Relaxed structures from a DFT study of C on O's site next to Mg on Ga's site in Ga2O3 (C2/m)

They can include metastable forms and reference structures, such as a clean host or a free molecule. Learned potentials proposed many of the starting structures, and made any amorphous part.

A periodic cell (CGa67MgO101, charge -2, net moment 1 μB), relaxed in DD-r2SCAN (26.5% exact exchange):
170
Lattice="-3.3153 -4.5262 -11.2031 -1.3831 -12.0698 5.6015 -10.7797 6.0349 -5.6015" pbc="T T T"
Ga -13.402 -1.509 -15.148
Ga -13.411 1.5 -15.147
O -12.941 -4.519 -13.396
O -12.955 -1.517 -13.385
O -12.981 1.478 -13.388
Ga -10.085 -3.007 -12.848
Ga -10.099 0.015 -12.839
O -9.107 -4.518 -12.563
O -9.113 -1.494 -12.551
Ga -13.28 -6.03 -12.241
Ga -13.293 -3.022 -12.236
Ga -13.302 -0.01 -12.225
O -11.411 -6.021 -11.579
O -11.414 -3.017 -11.561
O -11.421 -0.026 -11.551
O -5.351 -4.538 -11.538
O -13.451 -7.538 -10.853
O -13.458 -4.524 -10.856
O -7.381 -6.044 -10.847
O -7.371 -3.01 -10.836
O -13.468 -1.526 -10.838
Ga -11.577 -7.542 -10.159
Ga -5.512 -6.048 -10.168
Ga -11.566 -4.525 -10.167
Ga -5.514 -3.032 -10.162
Ga -11.58 -1.514 -10.159
Ga -11.589 1.518 -10.153
Ga -11.598 -10.552 -10.148
O -9.673 -7.55 -9.856
O -9.66 -4.517 -9.858
O -3.616 -6.045 -9.834
O -9.675 -1.511 -9.832
O -9.676 1.505 -9.83
Ga -8.704 -6.036 -9.552
Ga -8.7 -9.056 -9.549
Ga -8.688 -3.014 -9.539
Ga -8.697 0.002 -9.549
O -11.847 -6.03 -9.053
O -11.955 -12.056 -8.995
O -11.922 -9.046 -9.005
O -5.846 -7.561 -9.017
O -5.861 -4.547 -9.012
O -11.907 -3.022 -9.017
O -5.819 -1.512 -9.015
O -11.913 -0.023 -9.008
O -11.982 2.908 -8.952
O -8.249 -12.069 -7.793
O -8.21 -9.066 -7.798
O -8.205 -6.041 -7.804
O -8.176 -3.001 -7.796
O -8.222 0.002 -7.793
Ga -5.393 -10.581 -7.266
Ga -5.403 -7.569 -7.255
Ga -5.403 -4.555 -7.255
Ga -11.455 -0.007 -7.25
Ga -11.485 -9.037 -7.228
Ga -11.434 -6.022 -7.249
Ga -11.457 -3.025 -7.243
Ga -5.358 -1.519 -7.247
Ga -11.466 2.994 -7.244
O -4.396 -12.081 -6.979
O -10.479 -10.556 -6.969
O -4.409 -9.071 -6.98
O -10.429 -7.564 -7.023
O -4.422 -6.064 -6.965
O -10.391 -4.487 -7.041
O -4.43 -3.057 -6.974
O -10.452 -1.508 -6.979
O -10.461 1.493 -6.936
O -10.488 4.513 -6.938
Ga -8.56 -4.521 -6.652
Ga -8.594 -13.572 -6.634
Ga -8.59 -10.56 -6.643
Ga -8.58 -7.547 -6.648
Ga -2.518 -3.031 -6.618
Ga -8.566 -1.507 -6.642
Ga -8.571 1.507 -6.639
O -6.714 -13.583 -5.976
O -6.715 -10.576 -5.969
O -12.816 -9.14 -5.98
O -6.725 -7.554 -5.962
C -12.838 -5.847 -6.033
O -6.718 -4.535 -5.953
O -6.694 -1.497 -5.957
O -6.702 1.511 -5.955
O -8.752 -6.034 -5.255
O -2.774 -1.613 -5.275
O -8.752 -12.076 -5.24
O -8.749 -9.075 -5.242
O -2.701 -4.582 -5.238
O -8.733 -2.994 -5.247
O -8.738 0.008 -5.242
O -8.756 3.017 -5.231
Ga -6.879 -12.077 -4.57
Ga -6.898 -9.057 -4.56
Ga -6.903 -6.033 -4.56
Ga -6.885 -3.012 -4.56
Ga -6.87 0.01 -4.565
Ga -6.9 3.032 -4.55
Mg -13.034 -7.568 -4.495
O -5.011 -15.116 -4.272
O -4.988 -12.075 -4.279
O -5.01 -9.038 -4.287
O -11.043 -7.545 -4.211
O -5.012 -6.032 -4.24
O -11.023 -4.497 -4.16
O -5.018 -3.029 -4.21
O -11.044 -1.497 -4.244
O -4.994 0.01 -4.213
O -11.066 1.51 -4.234
Ga -4.03 -13.602 -3.999
Ga -4.028 -10.549 -3.985
Ga -4.026 -7.54 -3.952
Ga -10.094 -6.037 -3.958
Ga -4.01 -1.514 -3.961
Ga -10.071 0.009 -3.957
Ga -10.089 -9.04 -3.947
Ga -4.013 -4.527 -3.948
Ga -10.055 -3.002 -3.944
O -7.206 -10.57 -3.408
O -7.247 -7.541 -3.415
O -7.251 -4.522 -3.409
O -7.231 -1.497 -3.414
O -7.236 1.515 -3.403
O -3.621 -13.663 -2.253
O -3.643 -10.505 -2.236
O -9.616 -9.057 -2.179
O -3.599 -7.527 -2.194
O -9.616 -6.036 -2.18
O -3.592 -4.534 -2.181
O -9.597 -3 -2.179
O -3.592 -1.517 -2.184
O -3.597 1.523 -2.17
Ga -6.771 -1.499 -1.656
Ga -6.739 -10.562 -1.64
Ga -6.805 -7.53 -1.648
Ga -6.79 -4.516 -1.65
O -5.765 -12.076 -1.365
O -5.821 -9.021 -1.364
O -5.818 -6.025 -1.359
O -5.803 -3.014 -1.362
O -11.856 -4.525 -1.333
Ga -3.848 -12.124 -1.09
Ga -3.903 -9.056 -1.02
Ga -9.98 -7.539 -1.042
Ga -3.91 -6.039 -1.031
Ga -9.967 -4.521 -1.048
Ga -3.901 -3.022 -1.039
Ga -3.891 -0.003 -1.048
O -2.022 -8.92 -0.411
O -2.012 -6.007 -0.371
O -2.023 -3.022 -0.351
O -8.118 -7.532 -0.343
O -8.106 -4.52 -0.349
O -4.143 -10.386 0.391
O -4.074 -7.488 0.363
O -10.148 -6.031 0.371
O -4.065 -4.525 0.359
Ga -2.17 -7.562 1.007
Ga -2.184 -4.538 1.024
Ga -2.207 -10.644 1.069
O -6.419 -9.021 1.406
O -6.386 -6.028 1.376
Ga -5.392 -7.536 1.646
Ga -5.408 -10.532 1.662
O -2.493 -9.055 2.169
O -2.512 -6.049 2.174
O -2.658 -12.029 2.308
Ga -2.068 -9.067 3.929
Ga -2.076 -12.071 3.984

A periodic cell (CGa67MgO101, net moment 1 μB), relaxed in r2SCAN:
170
Lattice="-3.3555 -4.5596 -11.2827 -1.3864 -12.1589 5.6413 -10.8701 6.0794 -5.6413" pbc="T T T"
Ga -13.568 -1.518 -15.258
Ga -13.544 1.507 -15.254
O -13.048 -4.566 -13.491
O -13.056 -1.526 -13.499
O -13.056 1.513 -13.492
Ga -10.199 -3.036 -12.944
Ga -10.176 0.022 -12.942
O -9.193 -4.554 -12.674
O -9.202 -1.517 -12.652
Ga -13.411 -6.083 -12.334
Ga -13.413 -3.044 -12.337
Ga -13.382 -0.015 -12.329
O -11.537 -3.032 -11.651
O -11.538 -6.097 -11.646
O -11.516 0.005 -11.643
O -5.387 -4.548 -11.516
O -7.435 -6.103 -11.028
O -13.603 -7.617 -10.919
O -13.585 -4.563 -10.929
O -7.424 -3.076 -10.877
O -13.571 -1.523 -10.923
Ga -5.526 -2.884 -10.422
Ga -5.615 -6.2 -10.253
Ga -11.695 -10.631 -10.221
Ga -11.707 -7.6 -10.219
Ga -11.711 -4.554 -10.237
Ga -11.689 -1.523 -10.232
Ga -11.677 1.523 -10.244
O -9.814 -4.545 -9.984
O -9.789 -7.602 -9.93
O -9.78 -1.522 -9.916
O -9.779 1.512 -9.901
O -3.737 -6.064 -9.837
Ga -8.794 -6.081 -9.71
Ga -8.77 -9.115 -9.6
Ga -8.804 -3.052 -9.59
Ga -8.782 -0.007 -9.617
O -12.043 -12.152 -9.067
O -12.058 -9.118 -9.069
O -5.888 -7.692 -9.079
O -12.071 -6.068 -9.084
O -12.045 -3.035 -9.072
O -5.894 -1.526 -9.115
O -12.049 0.005 -9.086
O -12.034 3.042 -9.086
O -6.462 -5.104 -8.601
C -7.745 -5.592 -8.167
O -8.327 -12.147 -7.855
O -8.258 -9.152 -7.869
O -8.291 -2.923 -7.841
O -8.302 0.032 -7.847
Ga -5.451 -10.646 -7.31
Ga -11.541 -9.078 -7.305
Ga -5.449 -7.625 -7.289
Ga -11.572 -6.065 -7.312
Ga -11.542 -3.045 -7.306
Ga -5.469 -1.536 -7.323
Ga -11.577 -0.002 -7.316
Ga -11.567 3.029 -7.317
O -10.565 -7.555 -7.079
O -10.531 -4.563 -7.057
Ga -5.406 -4.611 -7.088
O -4.458 -3.067 -7.089
O -4.443 -12.158 -7.021
O -10.575 -10.619 -7.012
O -4.443 -9.14 -7.022
O -4.407 -6.121 -6.997
O -10.578 -1.509 -7.015
O -10.582 1.514 -7.02
O -10.607 4.557 -6.972
Ga -8.695 -13.64 -6.716
Ga -8.657 -10.601 -6.703
Ga -8.595 -4.522 -6.672
Ga -2.521 -3.046 -6.693
Ga -8.664 -1.477 -6.671
Ga -8.673 1.535 -6.683
Mg -8.644 -7.632 -6.599
O -6.775 -13.636 -6.066
O -6.765 -10.648 -5.992
O -12.894 -9.114 -6.004
O -12.906 -6.075 -5.996
O -6.76 -1.494 -5.985
O -6.782 1.54 -5.989
O -6.711 -7.573 -5.943
O -6.704 -4.494 -5.82
O -8.83 -12.18 -5.284
O -8.806 -6.017 -5.27
O -2.707 -4.546 -5.294
O -8.818 -3.021 -5.278
O -2.697 -1.521 -5.301
O -8.829 0.012 -5.282
O -8.862 3.058 -5.267
O -8.812 -9.186 -5.236
Ga -6.953 -12.102 -4.591
Ga -6.941 -9.092 -4.589
Ga -13.053 -7.601 -4.6
Ga -6.929 0.013 -4.597
Ga -6.954 3.05 -4.583
Ga -6.954 -6.065 -4.542
Ga -6.935 -3.025 -4.527
O -5.042 -12.166 -4.272
O -11.144 -7.603 -4.273
O -11.165 -4.566 -4.269
O -11.154 -1.532 -4.271
O -5.021 0.019 -4.256
O -11.163 1.503 -4.278
O -5.099 -15.222 -4.221
O -5.029 -9.119 -4.249
O -5.024 -6.063 -4.23
O -5.004 -3.014 -4.244
Ga -4.063 -13.689 -3.974
Ga -4.046 -10.644 -3.978
Ga -10.157 -9.134 -3.974
Ga -4.041 -7.594 -3.979
Ga -10.147 -6.077 -3.993
Ga -4.025 -4.547 -3.967
Ga -10.16 -3.052 -3.989
Ga -4.015 -1.495 -3.985
Ga -10.165 -0.009 -3.978
O -7.28 -10.625 -3.416
O -7.313 -7.592 -3.404
O -7.317 -4.542 -3.365
O -7.3 -1.497 -3.425
O -7.297 1.526 -3.436
O -3.586 -13.689 -2.21
O -3.587 -10.651 -2.202
O -9.726 -9.107 -2.19
O -3.573 -7.602 -2.203
O -9.739 -6.081 -2.197
O -3.55 -4.565 -2.202
O -9.732 -3.05 -2.203
O -3.516 -1.497 -2.223
O -3.566 1.524 -2.178
Ga -6.838 -1.516 -1.653
Ga -6.823 -10.643 -1.644
Ga -6.833 -7.602 -1.639
Ga -6.827 -4.558 -1.613
O -5.847 -12.181 -1.381
O -5.836 -9.121 -1.353
O -5.836 -6.083 -1.358
O -5.828 -3.029 -1.381
O -11.997 -4.566 -1.335
Ga -3.922 -9.123 -1.053
Ga -3.917 -3.046 -1.084
Ga -3.935 -12.166 -1.046
Ga -10.067 -7.595 -1.038
Ga -3.932 -6.087 -1.043
Ga -10.065 -4.564 -1.044
Ga -3.941 -0.007 -1.047
O -2.025 -9.133 -0.372
O -2.036 -6.096 -0.364
O -2.029 -3.064 -0.369
O -8.179 -7.595 -0.344
O -8.187 -4.564 -0.341
O -4.094 -4.57 0.348
O -4.092 -10.645 0.363
O -4.089 -7.61 0.355
O -10.249 -6.084 0.371
Ga -2.199 -10.657 1.036
Ga -2.192 -7.624 1.025
Ga -2.208 -4.622 1.041
O -6.422 -9.11 1.396
O -6.43 -6.068 1.365
Ga -5.418 -10.621 1.677
Ga -5.431 -7.58 1.652
O -2.555 -12.168 2.224
O -2.558 -9.136 2.182
O -2.544 -6.128 2.198
Ga -2.056 -9.11 3.93
Ga -2.107 -12.169 4.004

A periodic cell (CGa67MgO101, charge -1), relaxed in r2SCAN:
170
Lattice="-3.3555 -4.5596 -11.2827 -1.3864 -12.1589 5.6413 -10.8701 6.0794 -5.6413" pbc="T T T"
Ga -13.534 1.51 -15.268
O -13.06 -4.563 -13.496
O -13.103 -1.539 -13.518
O -13.06 1.522 -13.508
Ga -10.192 -3.033 -12.937
Ga -10.237 -0.032 -12.864
O -9.199 -4.551 -12.652
O -9.188 -1.518 -12.638
Ga -13.395 -6.08 -12.326
Ga -13.409 -3.037 -12.331
Ga -13.44 -0.002 -12.343
O -5.394 -4.569 -11.653
O -11.623 -0.131 -11.695
O -11.517 -6.087 -11.633
O -11.53 -3.07 -11.644
O -13.561 -7.621 -10.903
O -7.45 -6.086 -10.921
O -13.578 -4.584 -10.926
O -7.442 -3.057 -10.924
C -9.704 1.523 -10.466
Mg -11.806 1.523 -10.25
Ga -11.689 -10.64 -10.219
Ga -11.677 -7.609 -10.206
Ga -5.566 -6.089 -10.244
Ga -11.684 -4.565 -10.235
Ga -5.555 -3.051 -10.248
Ga -11.699 -1.508 -10.224
O -9.769 -7.603 -9.898
O -3.662 -6.085 -9.921
O -9.773 -4.577 -9.899
O -9.781 -1.565 -9.894
Ga -8.812 0.025 -9.697
Ga -8.786 -9.126 -9.619
Ga -8.776 -6.086 -9.609
Ga -8.779 -3.053 -9.615
O -5.922 -7.617 -9.086
O -12.03 -6.091 -9.063
O -5.916 -4.569 -9.086
O -12.055 -3.066 -9.078
O -5.889 -1.532 -9.086
O -11.978 -12.13 -9.019
O -11.968 -9.147 -9.011
O -12.137 -0.082 -9.05
O -12.137 3.127 -9.049
O -8.339 -0.007 -7.891
O -8.39 -12.122 -7.836
O -8.387 -9.154 -7.832
O -8.31 -6.085 -7.836
O -8.302 -3.051 -7.841
Ga -5.416 -10.658 -7.318
Ga -5.432 -7.61 -7.318
Ga -11.57 -6.073 -7.284
Ga -5.454 -4.559 -7.31
Ga -11.572 -3.038 -7.312
Ga -5.455 -1.508 -7.308
Ga -11.586 -0.013 -7.336
Ga -11.588 3.058 -7.336
Ga -11.622 -9.077 -7.215
O -10.578 1.524 -7.113
O -4.428 -12.178 -7.027
O -4.446 -9.133 -7.036
O -10.569 -7.592 -6.989
O -4.465 -6.082 -7.05
O -10.573 -4.554 -7.011
O -4.479 -3.031 -7.037
O -10.581 -1.525 -6.994
O -10.575 4.566 -6.997
Ga -8.651 -13.676 -6.682
Ga -8.648 -7.599 -6.671
Ga -8.665 -4.558 -6.674
Ga -2.577 -3.035 -6.695
Ga -8.673 -1.51 -6.717
Ga -8.669 1.522 -6.741
Ga -8.597 -10.638 -6.612
O -10.697 -10.635 -6.48
O -6.746 -13.715 -6.023
O -6.733 -10.645 -6.005
O -13.011 -8.978 -6.05
O -6.746 -7.572 -6.007
O -12.919 -6.043 -6.003
O -6.774 -4.549 -5.991
O -6.792 -1.503 -6.005
O -6.796 1.53 -6.012
O -2.816 -4.552 -5.36
O -8.738 -12.229 -5.307
O -8.735 -9.048 -5.3
O -2.744 -7.644 -5.296
O -8.822 -6.059 -5.271
O -8.831 -3.031 -5.278
O -2.752 -1.464 -5.29
O -8.841 0.016 -5.3
O -8.831 3.053 -5.285
Ga -6.923 -12.172 -4.588
Ga -6.919 -9.096 -4.578
Ga -13.088 -7.606 -4.581
Ga -6.935 -6.066 -4.591
Ga -6.953 -3.024 -4.592
Ga -6.962 0.016 -4.604
Ga -6.953 3.051 -4.584
O -5.035 -15.21 -4.29
O -5.027 -12.157 -4.291
O -5.027 -9.117 -4.262
O -11.159 -4.542 -4.257
O -5.055 -3.018 -4.253
O -11.164 -1.519 -4.256
O -5.059 0.017 -4.259
O -11.167 1.508 -4.315
O -11.166 -7.549 -4.246
O -5.039 -6.076 -4.249
Ga -10.198 -9.14 -4.051
Ga -4.057 -13.685 -3.99
Ga -4.038 -10.639 -3.979
Ga -4.035 -7.592 -3.974
Ga -10.162 -6.063 -3.965
Ga -4.051 -4.543 -3.997
Ga -10.161 -3.031 -3.97
Ga -4.053 -1.502 -3.976
Ga -10.168 0.001 -3.988
Ga -10.188 3.031 -4.004
O -7.277 -10.635 -3.448
O -7.277 -7.579 -3.423
O -7.297 -4.546 -3.426
O -7.314 -1.501 -3.434
O -7.305 1.536 -3.432
O -3.627 -13.661 -2.223
O -3.594 -10.637 -2.203
O -9.721 -9.108 -2.243
O -3.612 -7.604 -2.191
O -9.672 -6.07 -2.192
O -3.607 -4.552 -2.21
O -9.685 -3.043 -2.195
O -3.611 -1.502 -2.198
O -3.586 1.531 -2.208
Ga -6.844 -10.628 -1.671
Ga -6.833 -4.549 -1.654
Ga -6.833 -1.509 -1.664
Ga -6.832 -7.588 -1.65
O -5.858 -12.144 -1.378
O -5.852 -9.113 -1.365
O -11.941 -4.575 -1.384
O -5.847 -3.029 -1.364
O -5.85 -6.068 -1.34
Ga -10.054 -7.607 -1.068
Ga -3.93 -6.075 -1.055
Ga -3.93 -3.033 -1.056
Ga -3.942 -12.159 -1.043
Ga -3.94 -9.122 -1.041
Ga -10.042 -4.563 -1.032
Ga -3.932 0.01 -1.043
O -2.041 -9.11 -0.363
O -2.042 -6.079 -0.362
O -2.043 -3.045 -0.364
O -8.169 -7.6 -0.34
O -8.156 -4.558 -0.327
O -4.105 -10.618 0.357
O -4.1 -7.596 0.366
O -10.206 -6.08 0.377
O -4.101 -4.564 0.359
Ga -2.203 -10.635 1.038
Ga -2.203 -7.599 1.035
Ga -2.209 -4.568 1.029
O -6.43 -9.116 1.375
O -6.434 -6.081 1.412
Ga -5.436 -10.635 1.66
Ga -5.436 -7.599 1.661
O -2.572 -12.13 2.204
O -2.56 -9.112 2.201
O -2.559 -6.086 2.201
Ga -2.087 -12.163 3.967
Ga -2.063 -9.139 3.965

A periodic cell (CGa67MgO101, charge -2, net moment 1 μB), relaxed in r2SCAN:
170
Lattice="-3.3555 -4.5596 -11.2827 -1.3864 -12.1589 5.6413 -10.8701 6.0794 -5.6413" pbc="T T T"
Ga -13.526 -1.52 -15.253
Ga -13.534 1.51 -15.251
O -13.05 -4.553 -13.491
O -13.063 -1.528 -13.48
O -13.089 1.491 -13.482
Ga -10.18 -3.029 -12.942
Ga -10.193 0.015 -12.932
O -9.194 -4.552 -12.655
O -9.2 -1.505 -12.642
Ga -13.399 -6.075 -12.329
Ga -13.412 -3.045 -12.324
Ga -13.42 -0.01 -12.313
O -11.514 -6.066 -11.658
O -5.406 -4.571 -11.619
O -11.517 -3.039 -11.64
O -11.523 -0.024 -11.63
O -13.57 -7.593 -10.931
O -7.453 -6.089 -10.927
O -13.576 -4.557 -10.935
O -7.443 -3.033 -10.917
O -13.586 -1.536 -10.918
Ga -11.701 -10.629 -10.218
Ga -11.679 -7.596 -10.229
Ga -5.568 -6.092 -10.239
Ga -11.668 -4.559 -10.237
Ga -5.569 -3.054 -10.235
Ga -11.681 -1.525 -10.229
Ga -11.691 1.529 -10.223
O -9.76 -7.605 -9.925
O -3.657 -6.09 -9.901
O -9.748 -4.55 -9.928
O -9.763 -1.521 -9.9
O -9.763 1.518 -9.898
Ga -8.781 -9.122 -9.614
Ga -8.783 -6.08 -9.617
Ga -8.767 -3.036 -9.605
Ga -8.776 0.003 -9.615
O -12.068 -12.145 -9.059
O -12.034 -9.112 -9.069
O -5.912 -7.617 -9.082
O -11.96 -6.075 -9.115
O -5.927 -4.58 -9.077
O -12.019 -3.044 -9.081
O -5.885 -1.523 -9.08
O -12.025 -0.023 -9.072
O -12.092 2.933 -9.017
O -8.275 -9.133 -7.853
O -8.271 -6.085 -7.859
O -8.242 -3.023 -7.852
O -8.313 -12.158 -7.849
O -8.286 0.002 -7.848
Ga -5.444 -10.659 -7.319
Ga -11.584 -9.105 -7.28
Ga -5.454 -7.623 -7.309
Ga -11.541 -6.066 -7.297
Ga -5.454 -4.587 -7.309
Ga -11.554 -3.048 -7.296
Ga -5.409 -1.53 -7.302
Ga -11.552 -0.008 -7.303
Ga -11.564 3.015 -7.299
O -10.521 -7.619 -7.075
O -10.483 -4.523 -7.093
O -4.44 -12.17 -7.031
O -10.57 -10.634 -7.021
O -4.452 -9.137 -7.032
O -4.465 -6.107 -7.017
O -4.472 -3.078 -7.025
O -10.542 -1.519 -7.03
O -10.551 1.504 -6.987
O -10.579 4.546 -6.989
Ga -8.669 -13.673 -6.683
Ga -8.665 -10.639 -6.691
Ga -8.657 -7.603 -6.696
Ga -8.637 -4.555 -6.701
Ga -2.546 -3.052 -6.666
Ga -8.641 -1.518 -6.691
Ga -8.645 1.519 -6.687
C -12.948 -5.889 -6.072
O -6.773 -13.684 -6.016
O -6.774 -10.654 -6.009
O -12.922 -9.199 -6.017
O -6.784 -7.609 -6.003
O -6.777 -4.568 -5.994
O -6.753 -1.508 -5.998
O -6.761 1.523 -5.995
O -8.826 -12.165 -5.28
O -8.825 -9.141 -5.282
O -8.826 -6.079 -5.295
O -2.728 -4.613 -5.277
O -8.807 -3.017 -5.287
O -2.798 -1.621 -5.311
O -8.813 0.008 -5.282
O -8.831 3.039 -5.27
Ga -6.936 -12.166 -4.602
Ga -6.957 -9.124 -4.593
Ga -6.962 -6.078 -4.593
Ga -6.944 -3.034 -4.592
Ga -6.929 0.01 -4.596
Ga -6.959 3.055 -4.582
Mg -13.139 -7.624 -4.527
O -5.055 -15.227 -4.299
O -5.031 -12.163 -4.306
O -5.054 -9.105 -4.315
O -5.056 -6.077 -4.268
O -11.134 -1.51 -4.273
O -11.157 1.52 -4.261
O -11.136 -7.598 -4.241
O -11.111 -4.532 -4.191
O -5.063 -3.052 -4.238
O -5.039 0.01 -4.241
Ga -4.064 -13.703 -4.021
Ga -4.063 -10.626 -4.009
Ga -10.172 -9.104 -3.973
Ga -4.062 -7.596 -3.978
Ga -10.174 -6.083 -3.983
Ga -4.05 -4.561 -3.974
Ga -10.136 -3.026 -3.969
Ga -4.047 -1.526 -3.989
Ga -10.153 0.007 -3.983
O -7.275 -10.648 -3.433
O -7.317 -7.597 -3.44
O -7.321 -4.556 -3.434
O -7.3 -1.509 -3.439
O -7.305 1.527 -3.428
O -3.64 -13.761 -2.265
O -3.661 -10.581 -2.25
O -9.685 -9.123 -2.194
O -3.62 -7.583 -2.209
O -9.684 -6.08 -2.193
O -3.613 -4.568 -2.196
O -9.665 -3.023 -2.194
O -3.613 -1.529 -2.2
O -3.619 1.534 -2.187
Ga -6.794 -10.64 -1.655
Ga -6.86 -7.586 -1.663
Ga -6.845 -4.55 -1.664
Ga -6.826 -1.511 -1.671
O -5.81 -12.165 -1.378
O -5.867 -9.088 -1.377
O -5.865 -6.07 -1.371
O -5.85 -3.037 -1.374
O -11.949 -4.559 -1.345
Ga -3.879 -12.209 -1.09
Ga -10.047 -4.555 -1.055
Ga -3.924 -0.003 -1.057
Ga -3.935 -9.121 -1.028
Ga -10.06 -7.595 -1.049
Ga -3.943 -6.083 -1.04
Ga -3.934 -3.044 -1.048
O -2.037 -8.991 -0.41
O -2.028 -6.054 -0.371
O -2.038 -3.045 -0.352
O -8.181 -7.588 -0.342
O -8.169 -4.554 -0.348
O -4.177 -10.472 0.387
O -4.105 -7.547 0.363
O -10.227 -6.076 0.372
O -4.097 -4.56 0.359
Ga -2.184 -7.618 1.016
Ga -2.199 -4.571 1.033
Ga -2.218 -10.723 1.074
O -6.466 -9.087 1.417
O -6.433 -6.073 1.387
Ga -5.447 -10.61 1.674
Ga -5.432 -7.592 1.659
O -2.517 -9.125 2.183
O -2.537 -6.094 2.189
O -2.68 -12.121 2.319
Ga -2.088 -12.16 4.006
Ga -2.079 -9.135 3.954
